Relaxed surfaces of RhV4Ti3S14 (P3)

Miller indices refer to the conventional cell with roughly a = 9.0 Å, c = 5.7 Å. A slab's termination, or an adsorbate's site, needn't be the most stable one. Unless it was free, the lattice is the bulk crystal's, which may come from another functional.

A (0001) slab with CO added as an adsorbate (CORh2S28Ti6V8, net moment 3.2 μB), relaxed in RPBE with the first 29 atoms held:
46
Lattice="8.9559 0 0 -4.478 7.7561 0 0 0 25.182" pbc="T T F"
S 3.809 0.79 6.14
S 0.703 1.827 6.119
S 6.367 2.904 6.14
S 3.258 4.062 6.14
S 0 5.171 6.113
S -3.247 6.234 6.119
S 2.544 7.451 6.119
V 0 0 7.548
Ti -0.527 3.26 7.534
Ti 1.919 5.67 7.534
Ti -1.391 6.583 7.534
V 5.593 1.148 7.554
V 2.676 2.338 7.554
V 5.165 4.27 7.554
S 1.868 0.366 9.017
S 7.705 1.435 9.017
S 1.302 3.64 8.951
S -1.976 4.809 8.951
S 3.861 5.955 9.017
S 0.675 7.063 8.951
S 4.478 2.585 9.067
Rh 0 0 10.605
S 3.868 0.778 12.116
S 0.653 1.834 12.077
S 6.348 2.961 12.116
S 3.218 4.018 12.116
S 0 5.171 12.142
S -3.216 6.274 12.077
S 2.564 7.405 12.077
V 0 0.001 13.544
V 5.706 1.251 13.543
V 2.708 2.19 13.541
V 5.021 4.316 13.541
Ti -0.659 3.324 13.575
Ti 1.929 5.522 13.576
Ti -1.269 6.665 13.573
S 1.306 3.635 14.941
S -1.981 4.807 14.941
S 0.676 7.068 14.941
S 1.956 0.409 15.007
S 7.625 1.486 15.006
S 4.478 2.586 15.047
S 3.854 5.861 15.006
Rh -4.477 7.755 16.231
C 4.455 7.735 18.158
O 4.437 7.721 19.315
